Relaxed structures from a DFT study of interstitial O in a stack of monoclinic HfO2(010) between TiN(001) electrodes with 7.5 more O per nm²

They can include metastable forms and reference structures, such as a clean host or a free molecule. Learned potentials proposed many of the starting structures, and made any amorphous part.

A periodic cell (Hf56N60O128Ti60), relaxed in r2SCAN:
304
Lattice="10.59 0 0 3.6134 10.0883 0 0.1705 -0.6816 30.7804" pbc="T T T"
Ti 1.555 4.266 0.025
Ti 3.851 5.988 0.028
Ti 12.738 8.499 0.029
Ti 3.274 1.754 0.154
N 10.065 4.856 0.2
N 5.927 5.516 0.229
N 12.411 6.394 0.245
N 8.263 7.249 0.156
N 10.689 8.909 0.246
N 9.575 0.382 0.329
N 5.28 1.468 0.343
N 1.2 2.183 0.311
N 7.544 3.104 0.323
N 3.566 3.875 0.287
N 4.232 7.995 0.334
N 6.56 9.713 0.339
Ti 10.008 4.735 2.117
N 7.371 0.928 2.242
Ti 7.673 3.048 2.215
Ti 5.958 5.561 2.236
Ti 8.294 7.248 2.152
Ti 10.63 8.915 2.216
Ti 9.428 0.508 2.278
Ti 5.321 1.341 2.326
N 3.236 1.771 2.335
Ti 1.147 2.201 2.293
N 12.069 4.299 2.258
N 7.989 5.155 2.269
N 3.882 5.966 2.3
Ti 12.369 6.401 2.303
N 10.332 6.826 2.343
N 12.712 8.492 2.318
N 8.617 9.329 2.338
Ti 6.562 9.717 2.303
N 0.901 0.072 2.362
N 9.717 2.628 2.377
N 5.612 3.482 2.375
Ti 3.587 3.887 2.36
N 6.261 7.634 2.365
Ti 4.229 8.054 2.362
Ti 3.253 1.765 4.444
Ti 12.051 4.332 4.426
N 10.03 4.723 4.441
Ti 10.366 6.785 4.436
Ti 12.697 8.477 4.448
N 10.661 8.919 4.438
Ti 0.866 0.083 4.483
N 9.416 0.507 4.457
Ti 7.368 0.941 4.452
N 5.307 1.365 4.454
N 1.181 2.199 4.457
Ti 9.706 2.657 4.454
N 7.676 3.031 4.469
Ti 5.639 3.449 4.473
N 3.551 3.876 4.452
Ti 8.021 5.092 4.453
N 5.943 5.553 4.458
Ti 3.857 5.981 4.466
N 12.397 6.396 4.466
N 8.299 7.237 4.458
Ti 6.241 7.657 4.489
N 4.174 8.077 4.456
Ti 8.636 9.353 4.456
N 6.559 9.752 4.464
N 9.72 2.616 6.535
Ti 3.528 3.891 6.546
N 12.063 4.313 6.541
N 7.99 5.138 6.496
N 10.334 6.831 6.538
Ti 8.326 7.25 6.478
Ti 4.194 8.047 6.541
N 8.613 9.333 6.544
N 0.888 0.093 6.586
Ti 9.383 0.505 6.632
N 7.36 0.923 6.642
Ti 5.301 1.314 6.585
N 3.227 1.792 6.552
Ti 1.158 2.258 6.633
N 5.622 3.48 6.592
N 3.878 5.973 6.618
N 6.268 7.65 6.639
N 12.69 8.481 6.569
Ti 6.583 9.776 6.591
Ti 7.713 3.034 6.67
Ti 6.011 5.56 6.66
Ti 12.339 6.398 6.692
Ti 10.643 8.895 6.741
Ti 10.006 4.717 6.94
N 9.438 0.331 8.601
N 5.179 1.468 8.569
N 1.244 2.181 8.645
N 3.553 3.922 8.575
N 6.559 9.747 8.605
Ti 0.903 0.039 8.721
N 7.628 2.97 8.698
N 5.965 5.594 8.656
N 12.458 6.403 8.695
N 4.19 8.064 8.655
N 10.557 8.932 8.654
Ti 5.545 3.435 8.824
N 9.542 5.391 8.761
Ti 3.919 5.969 8.841
N 10.335 4.231 8.893
Ti 6.119 7.715 8.911
Ti 7.465 0.92 9.109
Ti 3.191 1.844 9.211
Ti 12.801 8.372 9.273
Ti 1.742 4.216 9.449
Ti 8.473 9.764 9.394
Ti 10.044 7.176 9.601
Ti 7.927 4.686 9.734
Ti 10.023 2.315 9.803
O 0.899 0.375 10.503
O 6.359 0.447 10.541
O 5.565 3.346 10.618
O 3.743 0.743 10.748
O 8.635 1.185 10.696
O 2.759 3.036 10.689
O 3.905 5.857 10.808
O 6.098 7.941 10.819
O 11.369 7.876 10.841
O 8.749 8.388 10.78
O 11.966 5.231 11.037
O 13.673 8.355 11.003
O 8.667 3.634 11.092
O 6.88 5.475 11.086
O 9.323 6.13 11.106
O 10.902 2.794 11.247
Hf 4.816 9.113 11.92
Hf 5.13 4.754 11.978
Hf 10.257 9.188 12.041
Hf 10.328 4.657 12.099
Hf 12.891 6.775 12.123
Hf 7.597 7.003 12.195
Hf 3.042 1.887 12.336
Hf 8.38 2.047 12.489
O 1.533 0.721 13.056
O 6.856 0.823 13.102
O 4.474 3.226 13.258
O 6.107 5.948 13.303
O 3.499 5.651 13.426
O 11.404 5.868 13.362
O 3.692 8.196 13.43
O 9.003 8.274 13.395
O 6.366 8.397 13.402
O 11.652 8.358 13.403
O 1.893 3.184 13.535
O 7.128 3.3 13.534
O 9.474 0.774 13.635
O 9.767 3.279 13.561
O 8.737 5.721 13.556
O 4.169 0.779 13.668
Hf 11.094 1.896 14.445
Hf 5.735 1.955 14.437
Hf 4.951 6.993 14.548
Hf 10.223 6.971 14.553
Hf 3.09 4.174 14.889
Hf 12.904 9.218 14.883
Hf 7.597 9.258 14.896
Hf 8.385 4.198 14.973
O 0.408 0.19 15.592
O 5.702 0.227 15.595
O 4.756 5.281 15.656
O 10.033 5.308 15.735
O 1.669 2.805 16.015
O 4.316 2.809 15.954
O 6.96 2.825 16.014
O 3.502 7.847 16.039
O 6.161 7.887 15.976
O 8.794 7.867 16.022
O 11.462 7.878 15.97
O 9.625 2.805 16.051
O 3.041 0.241 16.349
O 8.347 0.234 16.337
O 2.132 5.3 16.28
O 7.407 5.332 16.325
Hf 5.748 4.218 17.065
Hf 11.049 4.191 17.077
Hf 4.933 9.259 17.079
Hf 10.237 9.271 17.058
Hf 3.061 1.949 17.488
Hf 8.361 1.941 17.503
Hf 7.53 7.003 17.515
Hf 12.82 6.977 17.505
O 1.349 0.889 18.182
O 6.644 0.883 18.186
O 5.823 5.931 18.216
O 11.135 5.912 18.224
O 4.487 3.329 18.513
O 8.966 8.383 18.543
O 1.848 3.335 18.623
O 7.138 3.341 18.622
O 9.785 3.333 18.557
O 3.666 8.376 18.556
O 6.317 8.388 18.61
O 11.615 8.376 18.607
O 3.181 5.915 18.941
O 8.472 5.925 18.947
O 3.99 0.89 18.967
O 9.288 0.878 18.971
Hf 5.711 1.951 19.649
Hf 11.004 1.944 19.658
Hf 4.883 6.996 19.657
Hf 10.182 6.995 19.651
Hf 3.115 4.211 20.088
Hf 8.41 4.21 20.09
Hf 12.88 9.249 20.092
Hf 7.589 9.26 20.086
O 0.401 0.22 20.769
O 5.695 0.232 20.771
O 4.82 5.288 20.801
O 10.114 5.289 20.803
O 1.684 2.82 21.133
O 6.976 2.825 21.136
O 6.156 7.864 21.121
O 11.45 7.861 21.129
O 4.333 2.823 21.175
O 9.626 2.815 21.181
O 3.512 7.873 21.224
O 8.807 7.878 21.201
O 7.461 5.288 21.528
O 12.763 5.283 21.526
O 3.042 0.224 21.555
O 8.335 0.224 21.557
Hf 5.769 4.22 22.233
Hf 11.058 4.208 22.225
Hf 4.94 9.254 22.254
Hf 10.233 9.26 22.252
Hf 3.066 1.939 22.662
Hf 8.355 1.937 22.674
Hf 7.545 7.012 22.669
Hf 12.838 6.995 22.681
O 1.343 0.878 23.377
O 6.633 0.878 23.398
O 5.89 5.889 23.472
O 11.189 5.872 23.452
O 4.492 3.344 23.683
O 9.781 3.343 23.673
O 6.338 8.395 23.73
O 8.98 8.393 23.737
O 1.832 3.314 23.76
O 7.118 3.315 23.766
O 3.686 8.393 23.779
O 11.627 8.378 23.758
O 8.579 5.916 24.018
O 3.99 0.907 24.144
O 9.269 0.883 24.14
O 3.27 5.919 24.051
Hf 10.974 1.955 24.827
Hf 4.918 7.025 24.844
Hf 10.216 6.998 24.818
Hf 5.68 1.964 24.857
Hf 3.055 4.222 25.166
Hf 8.329 4.259 25.167
Hf 7.546 9.292 25.299
Hf 12.859 9.264 25.317
O 10.836 0.329 26.048
O 5.563 0.315 26.112
O 9.534 2.946 26.222
O 6.151 7.991 26.212
O 1.618 2.797 26.331
O 6.889 2.879 26.33
O 4.296 3.003 26.274
O 4.492 5.546 26.287
O 9.815 5.491 26.263
O 8.833 7.937 26.295
O 11.503 7.875 26.255
O 7.189 5.346 26.397
O 12.458 5.253 26.39
O 3.552 7.967 26.448
O 8.147 0.285 26.688
O 2.884 0.375 26.657
Hf 10.257 9.117 27.336
Hf 4.996 9.279 27.348
Hf 10.974 4.159 27.519
Hf 5.695 4.411 27.585
Hf 8.295 2.078 27.673
Hf 2.789 6.468 27.718
Hf 8.279 6.513 27.732
Hf 3.154 2.117 27.786
O 10.008 2.633 28.613
O 11.642 5.708 28.638
O 4.909 2.816 28.709
O 6.577 5.927 28.705
O 9.929 7.492 28.742
O 9.218 5.054 28.848
O 0.602 0.301 28.928
O 1.91 3.298 28.9
O 7.238 3.418 28.909
O 4.021 5.361 28.887
O 7.648 8.138 28.892
O 12.975 7.936 29.03
O 5.229 8.175 29.04
O 6.285 -0.158 29.114
O 3.274 0.754 29.191
O 8.499 0.8 29.234
Ti 10.226 1.392 30.02
Ti 10.555 6.136 30.136
Ti 8.844 8.597 30.214
Ti 6.404 7.057 30.252
Ti 8.187 4.372 30.419
Ti 5.744 2.848 30.457
Ti 4.797 9.277 30.544
Ti 7.433 0.317 30.687
